Relaxed surfaces of Zr5Ga3 (P63/mcm)

Miller indices refer to the conventional cell with roughly a = 8.0 Å, c = 5.7 Å. A slab's termination, or an adsorbate's site, needn't be the most stable one. Unless it was free, the lattice is the bulk crystal's, which may come from another functional.

A (11-22) slab (30 Ga and 50 Zr atoms, net moment 7.1 μB), relaxed in r2SCAN+rVV10:
80
Lattice="9.9058 0 0 0 13.9769 0 0 0 25.6933" pbc="T T F"
Ga 0.197 0 7.665
Zr 5.138 1.695 7.936
Zr 5.138 12.282 7.936
Zr 1.595 2.372 7.987
Zr 1.595 11.605 7.987
Ga 9.459 4.207 8.175
Zr 6.516 4.58 8.163
Zr 6.516 9.397 8.163
Ga 9.459 9.77 8.175
Ga 3.797 4.18 8.415
Ga 3.797 9.797 8.415
Zr 4.011 6.988 8.539
Zr 9.292 6.988 8.525
Ga 3.016 0 8.615
Zr 8.24 1.693 8.843
Zr 8.24 12.283 8.843
Ga 6.635 6.988 9.651
Zr 1.683 5.265 9.973
Zr 1.683 8.712 9.973
Ga 6.147 2.758 10.322
Ga 6.147 11.218 10.322
Zr 3.267 2.227 10.449
Zr 3.267 11.749 10.449
Zr 0.678 0 10.485
Zr 5.884 0 10.544
Ga 0.408 2.764 10.627
Zr 8.165 4.769 10.595
Zr 8.165 9.207 10.595
Ga 0.408 11.213 10.627
Zr 4.957 5.273 11.11
Zr 4.957 8.704 11.11
Ga 9.87 6.988 11.335
Ga 3.41 0 12.195
Zr 8.289 1.724 12.285
Zr 8.289 12.252 12.285
Ga 2.85 4.228 12.535
Ga 2.85 9.749 12.535
Zr 4.953 2.34 12.847
Zr 0 4.568 12.847
Zr 2.544 6.988 12.795
Zr 0 9.409 12.847
Zr 4.953 11.637 12.847
Zr 7.362 6.988 12.899
Ga 7.056 4.228 13.158
Ga 7.056 9.749 13.158
Zr 1.617 1.724 13.409
Zr 1.617 12.252 13.409
Ga 6.496 0 13.499
Ga 0.036 6.988 14.358
Zr 4.949 5.273 14.583
Zr 4.949 8.704 14.583
Zr 4.022 0 15.149
Ga 9.497 2.764 15.067
Zr 1.741 4.769 15.098
Zr 1.741 9.207 15.098
Ga 9.497 11.213 15.067
Zr 9.227 0 15.208
Zr 6.639 2.227 15.245
Zr 6.639 11.749 15.245
Ga 3.759 2.758 15.371
Ga 3.759 11.218 15.371
Zr 8.222 5.265 15.72
Zr 8.222 8.712 15.72
Ga 3.271 6.988 16.042
Zr 1.665 1.693 16.851
Zr 1.665 12.283 16.851
Ga 6.89 0 17.078
Zr 0.614 6.988 17.168
Zr 5.895 6.988 17.154
Ga 6.109 4.18 17.279
Ga 6.109 9.797 17.279
Ga 0.447 4.207 17.518
Zr 3.39 4.58 17.531
Zr 3.39 9.397 17.531
Ga 0.447 9.77 17.518
Zr 8.311 2.372 17.707
Zr 8.311 11.605 17.707
Zr 4.768 1.695 17.758
Zr 4.768 12.282 17.758
Ga 9.709 0 18.028

A (21-31) slab (30 Ga and 50 Zr atoms, net moment 16.8 μB), relaxed in r2SCAN+rVV10:
80
Lattice="9.9058 0 0 3.3774 13.6286 0 0 0 26.3159" pbc="T T F"
Zr 6.62 3.024 7.744
Ga 8.42 12.589 7.737
Zr 10.116 2.499 8.039
Zr 5.108 8.184 8.031
Ga 11.097 5.16 8.262
Ga 8.04 8.279 8.307
Ga 5.404 5.459 8.437
Zr 7.664 0.097 8.462
Zr 2.474 0.154 8.517
Zr 10.069 10.423 8.47
Ga 2.406 8.673 8.577
Zr 3.367 3.466 8.654
Zr 8.238 5.272 8.669
Zr 6.608 10.578 8.94
Zr 3.432 11.364 8.954
Ga 5.052 1.262 9.171
Zr 10.049 7.18 9.914
Ga 8.241 2.678 9.975
Zr 3.388 6.449 10.123
Zr 8.368 12.315 10.502
Ga 4.497 9.232 10.603
Ga 11.267 12.105 10.63
Zr 9.973 0.649 10.746
Zr 6.593 7.398 10.697
Zr 5.795 4.022 10.773
Zr 10.836 4.042 10.774
Ga 8.639 9.52 10.811
Ga 5.502 12.402 10.835
Zr 11.497 9.333 11.19
Zr 3.312 1.618 11.348
Zr 6.654 0.873 11.532
Ga 8.369 5.439 11.539
Ga 11.549 6.668 12.288
Zr 3.406 11.196 12.424
Zr 6.682 10.369 12.601
Zr 8.248 2.844 12.815
Ga 1.207 2.406 12.993
Zr 3.363 4.647 13.074
Zr 9.067 8.027 13.15
Ga 7.922 13.279 13.104
Ga 5.406 2.793 13.212
Zr 4.261 8.045 13.166
Zr 9.966 11.425 13.242
Ga 8.744 0.037 13.322
Zr 5.08 13.228 13.501
Zr 6.647 5.703 13.715
Zr 9.922 4.876 13.892
Ga 11.685 9.405 14.028
Zr 3.297 1.571 14.784
Ga 4.96 10.633 14.777
Zr 6.639 0.825 14.968
Zr 1.832 6.739 15.126
Ga 7.827 3.671 15.481
Ga 4.69 6.553 15.505
Zr 12.399 12.03 15.542
Zr 7.533 12.05 15.543
Zr 9.884 1.795 15.57
Zr 6.735 8.674 15.619
Ga 2.061 3.968 15.686
Ga 8.831 6.84 15.713
Zr 4.96 3.757 15.814
Zr 9.941 9.623 16.193
Ga 5.088 13.394 16.341
Zr 3.279 8.892 16.401
Ga 4.899 1.182 17.145
Zr 9.896 4.708 17.362
Zr 6.721 5.494 17.375
Zr 5.09 10.8 17.647
Ga 10.923 7.399 17.739
Zr 9.961 12.606 17.661
Zr 7.477 2.29 17.799
Zr 3.26 5.649 17.846
Zr 2.287 2.347 17.854
Ga 7.925 10.613 17.879
Ga 5.288 7.793 18.009
Ga 12.137 10.912 18.054
Zr 8.22 7.888 18.285
Zr 13.119 13.573 18.277
Ga 4.909 3.483 18.578
Zr 6.708 13.048 18.572

A (10-10) slab (12 Ga and 20 Zr atoms, net moment 4.3 μB), relaxed in r2SCAN+rVV10 with the first 12 atoms held:
32
Lattice="5.7452 0 0 0 8.0695 0 0 0 27.2809" pbc="T T F"
Ga 1.436 2.452 11.746
Ga 4.309 5.618 11.746
Zr 0 0 12.159
Zr 2.873 0 12.159
Zr 4.309 3.056 12.792
Zr 1.436 5.014 12.792
Ga 4.309 0.868 14.488
Zr 1.436 2.076 14.488
Zr 4.309 5.993 14.488
Ga 1.436 7.201 14.488
Zr 4.309 3.056 16.184
Zr 1.436 5.014 16.184
Ga 1.436 3.123 7.502
Ga 4.309 4.946 7.502
Zr 4.309 2.054 7.598
Zr 1.436 6.016 7.598
Zr 1.436 0.989 9.178
Zr 4.309 7.081 9.178
Zr 0 4.035 9.794
Zr 2.873 4.035 9.794
Ga 4.309 1.567 10.242
Ga 1.436 6.502 10.242
Zr 0 0 16.894
Zr 2.873 0 16.894
Ga 1.436 2.487 17.159
Ga 4.309 5.583 17.159
Ga 4.309 1.561 18.958
Ga 1.436 6.509 18.958
Zr 0 4.035 19.087
Zr 2.873 4.035 19.087
Zr 1.436 1.125 19.527
Zr 4.309 6.944 19.527

A (10-12) slab (24 Ga and 40 Zr atoms, net moment 14.6 μB), relaxed in r2SCAN+rVV10:
64
Lattice="8.0695 0 0 0 15.1116 0 0 0 25.0558" pbc="T T F"
Ga 6.477 2.175 7.876
Ga 5.627 9.731 7.876
Zr 0.261 4.202 8.059
Zr 3.774 11.758 8.059
Zr 0.844 1.021 8.394
Zr 3.191 8.577 8.394
Ga 0.905 6.964 8.534
Ga 3.129 14.52 8.534
Zr 3.855 2.06 8.81
Zr 6.091 7.12 8.781
Zr 0.18 9.616 8.81
Zr 6.013 14.676 8.781
Ga 5.661 4.34 9.311
Ga 6.444 11.896 9.311
Zr 3.06 5.4 9.392
Zr 0.975 12.956 9.392
Ga 1.619 3.098 10.251
Ga 2.416 10.654 10.251
Zr 7.113 2.094 10.71
Zr 7.981 5.343 10.71
Zr 4.992 9.65 10.71
Zr 4.124 12.899 10.71
Ga 4.855 0.544 11.219
Ga 7.249 8.1 11.219
Zr 2.015 0.535 11.262
Zr 2.02 8.091 11.262
Zr 4.15 3.266 11.587
Zr 7.954 10.822 11.587
Zr 5.045 6.504 11.816
Zr 7.059 14.06 11.816
Ga 2.457 5.526 12.199
Ga 1.578 13.082 12.199
Ga 6.491 4.214 12.857
Ga 5.613 11.77 12.857
Zr 1.01 3.236 13.24
Zr 3.025 10.792 13.24
Zr 0.115 6.474 13.469
Zr 3.919 14.029 13.469
Ga 3.215 1.64 13.837
Zr 6.055 1.649 13.794
Ga 0.82 9.196 13.837
Zr 6.05 9.205 13.794
Zr 0.957 0.09 14.346
Zr 3.946 4.397 14.346
Zr 3.078 7.646 14.346
Zr 0.089 11.953 14.346
Ga 5.653 6.642 14.804
Ga 6.451 14.198 14.804
Zr 7.094 4.34 15.664
Ga 1.626 5.4 15.744
Zr 5.01 11.896 15.664
Ga 2.409 12.955 15.744
Zr 4.215 0.124 16.246
Zr 7.89 7.68 16.246
Zr 2.056 2.62 16.275
Zr 1.978 10.176 16.275
Ga 4.94 2.776 16.522
Ga 7.164 10.331 16.522
Zr 7.226 1.163 16.661
Zr 4.879 8.719 16.661
Zr 4.296 5.538 16.996
Zr 7.809 13.093 16.996
Ga 1.593 0.009 17.18
Ga 2.442 7.565 17.18

A (21-30) slab (24 Ga and 40 Zr atoms, net moment 14.2 μB), relaxed in r2SCAN+rVV10:
64
Lattice="5.7452 0 0 0 21.35 0 0 0 24.6293" pbc="T T F"
Ga 4.309 20.499 7.448
Ga 4.309 16.143 7.605
Zr 4.309 8.052 7.858
Zr 2.941 1.518 8.02
Zr 5.677 1.518 8.02
Ga 1.436 9.01 8.098
Zr 4.309 13.456 8.311
Zr 1.436 15.226 8.407
Zr 4.309 4.576 8.457
Ga 4.309 10.711 8.62
Zr 2.906 18.351 8.722
Zr 5.712 18.351 8.722
Ga 1.436 3.769 8.954
Zr 1.436 11.795 8.965
Zr 1.436 6.497 9.05
Ga 1.436 20.776 9.205
Ga 4.309 6.681 10.2
Ga 4.309 2.371 10.319
Zr 4.309 15.689 10.331
Zr 4.309 21.002 10.395
Zr 2.881 9.108 10.575
Zr 5.737 9.108 10.575
Ga 1.436 16.748 10.673
Zr 1.436 1.495 11.023
Zr 4.309 12.165 11.012
Ga 4.309 18.393 11.25
Zr 2.88 4.555 11.415
Zr 5.737 4.555 11.415
Zr 1.436 14.093 11.455
Zr 1.436 19.479 11.623
Ga 1.436 11.355 11.679
Ga 1.436 7.008 11.899
Ga 4.309 14.342 12.731
Zr 4.309 1.871 13.006
Ga 4.309 9.995 12.95
Zr 4.309 7.257 13.174
Zr 0.008 16.795 13.214
Zr 2.865 16.795 13.214
Ga 1.436 2.957 13.379
Zr 1.436 9.185 13.618
Zr 4.309 19.855 13.606
Ga 4.309 4.602 13.956
Zr 0.009 12.242 14.055
Zr 2.864 12.242 14.055
Zr 1.436 0.348 14.234
Zr 1.436 5.661 14.298
Ga 1.436 18.979 14.31
Ga 1.436 14.669 14.429
Ga 4.309 0.574 15.424
Zr 4.309 14.853 15.579
Zr 4.309 9.555 15.664
Ga 4.309 17.581 15.675
Zr 0.034 2.999 15.907
Zr 2.839 2.999 15.907
Ga 1.436 10.639 16.01
Zr 4.309 6.124 16.222
Zr 1.436 16.774 16.172
Zr 1.436 7.894 16.318
Ga 4.309 12.34 16.531
Zr 0.068 19.832 16.61
Zr 2.805 19.832 16.61
Zr 1.436 13.298 16.771
Ga 1.436 5.207 17.024
Ga 1.436 0.851 17.182

A (20-21) slab (24 Ga and 40 Zr atoms, net moment 10.2 μB), relaxed in r2SCAN+rVV10:
64
Lattice="8.0695 0 0 4.0348 13.4487 0 0 0 26.7338" pbc="T T F"
Ga 2.306 1.406 7.798
Zr 7.771 2.282 8.051
Zr 2.977 4.155 8.295
Ga 7.377 7.766 8.334
Zr 10.249 7.527 8.36
Zr 7.877 12.172 8.457
Zr 3.286 10.787 8.568
Ga 10.453 13.447 8.699
Ga 5.641 3.799 9.172
Zr 8.212 5.001 9.218
Ga 8.91 9.741 9.526
Zr 5.073 6.661 9.628
Zr 6.017 9.93 9.74
Zr 4.19 1.268 9.793
Zr 4.981 13.197 9.769
Ga 1.563 2.616 10.213
Ga 2.507 5.989 10.542
Zr 8.07 7.302 10.953
Zr 7.071 2.109 11.117
Zr 3.031 8.928 11.13
Zr 10.072 12.198 11.146
Ga 7.192 12.345 11.166
Zr 3.943 3.643 11.418
Ga 6.492 4.991 11.633
Ga 5.603 8.415 12.01
Zr 8.05 9.82 12.333
Ga 4.895 1.174 12.578
Zr 9.078 4.572 12.632
Zr 5.005 11.377 12.59
Zr 1.956 1.277 12.674
Zr 4.109 6.143 12.859
Ga 9.669 7.569 13.271
Ga 10.505 10.789 13.462
Zr 7.995 12.214 13.874
Zr 7.061 0.337 14.102
Zr 6.114 3.632 14.06
Zr 7.099 6.98 14.143
Ga 3.175 3.735 14.155
Zr 4.054 8.537 14.4
Ga 6.501 9.942 14.724
Ga 5.612 13.366 15.101
Zr 4.126 1.266 15.315
Zr 0.998 2.8 15.617
Ga 4.912 6.012 15.568
Zr 2.032 6.159 15.588
Zr 9.074 9.429 15.603
Zr 4.034 11.056 15.781
Ga 9.597 12.368 16.192
Ga 6.507 2.292 16.521
Zr 3.88 3.641 16.941
Zr 7.123 5.161 16.964
Zr 6.087 8.427 16.994
Zr 7.031 11.696 17.105
Ga 3.195 8.616 17.208
Zr 11.961 13.356 17.516
Ga 2.428 1.109 17.562
Ga 1.652 4.91 18.035
Zr 8.818 7.57 18.165
Zr 4.228 6.185 18.277
Zr 5.093 0.754 18.439
Ga 4.727 10.592 18.4
Zr 9.925 10.831 18.374
Zr 8.368 2.627 18.683
Ga 5.764 3.502 18.935

A (10-10) slab (12 Ga and 20 Zr atoms, net moment 3.3 μB), relaxed in r2SCAN+rVV10:
32
Lattice="5.7452 0 0 0 8.0695 0 0 0 27.473" pbc="T T F"
Ga 4.309 1.61 7.502
Ga 1.436 6.459 7.502
Zr 0 4.035 7.964
Zr 2.873 4.035 7.964
Zr 1.436 1.007 8.474
Zr 4.309 7.062 8.474
Zr 4.309 1.933 10.221
Ga 1.436 3.15 10.249
Ga 4.309 4.92 10.249
Zr 1.436 6.136 10.221
Zr 1.436 0.983 11.963
Zr 4.309 7.087 11.963
Zr 0 4.035 12.575
Zr 2.873 4.035 12.575
Ga 4.309 1.584 12.978
Ga 1.436 6.486 12.978
Ga 1.436 2.451 14.495
Ga 4.309 5.618 14.495
Zr 0 0 14.898
Zr 2.873 0 14.898
Zr 4.309 3.052 15.51
Zr 1.436 5.018 15.51
Ga 4.309 0.885 17.224
Ga 1.436 7.185 17.224
Zr 1.436 2.101 17.252
Zr 4.309 5.968 17.252
Zr 4.309 3.028 18.999
Zr 1.436 5.042 18.999
Zr 0 0 19.509
Zr 2.873 0 19.509
Ga 1.436 2.425 19.971
Ga 4.309 5.645 19.971

A (11-21) slab (24 Ga and 40 Zr atoms, net moment 13.3 μB), relaxed in r2SCAN+rVV10 with the first 23 atoms held:
64
Lattice="9.9058 0 0 0.0453 9.9057 0 0 0 27.8522" pbc="T T F"
Zr 6.654 6.624 11.694
Zr 9.916 7.477 12.544
Zr 7.523 9.881 12.544
Zr 2.428 0.024 12.592
Zr 0.035 2.428 12.592
Zr 6.619 3.302 12.568
Zr 3.332 6.604 12.568
Zr 3.297 3.282 13.441
Ga 5.079 1.186 13.748
Ga 1.209 5.073 13.748
Ga 5.455 5.43 14.104
Zr 8.285 4.96 14.219
Zr 4.998 8.262 14.219
Ga 7.828 7.793 14.334
Ga 8.159 2.131 14.689
Ga 2.168 8.149 14.689
Zr 0.035 0.035 14.996
Zr 3.297 0.889 15.845
Zr 0.904 3.293 15.845
Zr 6.619 0.015 15.87
Zr 5.76 3.341 15.894
Zr 3.367 5.745 15.894
Zr 0.045 6.619 15.87
Ga 8.787 8.747 7.529
Zr 8.336 1.475 7.633
Zr 1.513 8.329 7.633
Ga 1.321 1.315 7.914
Ga 5.649 1.687 8.286
Ga 1.713 5.641 8.286
Zr 3.384 3.369 8.572
Zr 9.824 3.411 9.158
Zr 3.456 9.808 9.158
Zr 6.653 4.227 9.292
Zr 4.257 6.634 9.292
Zr 9.103 6.673 9.359
Zr 6.715 9.072 9.359
Zr 9.897 9.852 10.131
Ga 7.723 1.756 10.39
Ga 1.791 7.714 10.39
Ga 1.997 1.988 10.657
Zr 4.826 1.678 10.968
Ga 4.563 4.542 11.042
Zr 1.7 4.818 10.968
Ga 8.764 4.846 11.408
Ga 4.886 8.742 11.408
Zr 6.591 6.561 16.715
Ga 8.398 4.468 17.012
Ga 4.506 8.377 17.012
Ga 8.673 8.633 17.321
Zr 8.483 1.598 17.432
Zr 1.637 8.476 17.432
Ga 1.399 1.392 17.935
Zr 3.409 3.393 17.964
Ga 5.589 1.571 18.127
Ga 1.596 5.582 18.127
Zr 6.608 4.167 19.009
Zr 4.197 6.588 19.009
Zr 8.972 6.58 19.09
Zr 6.62 8.942 19.09
Zr 9.834 3.491 19.204
Zr 3.535 9.818 19.204
Zr 9.756 9.712 19.726
Ga 7.59 1.646 20.048
Ga 1.681 7.583 20.048
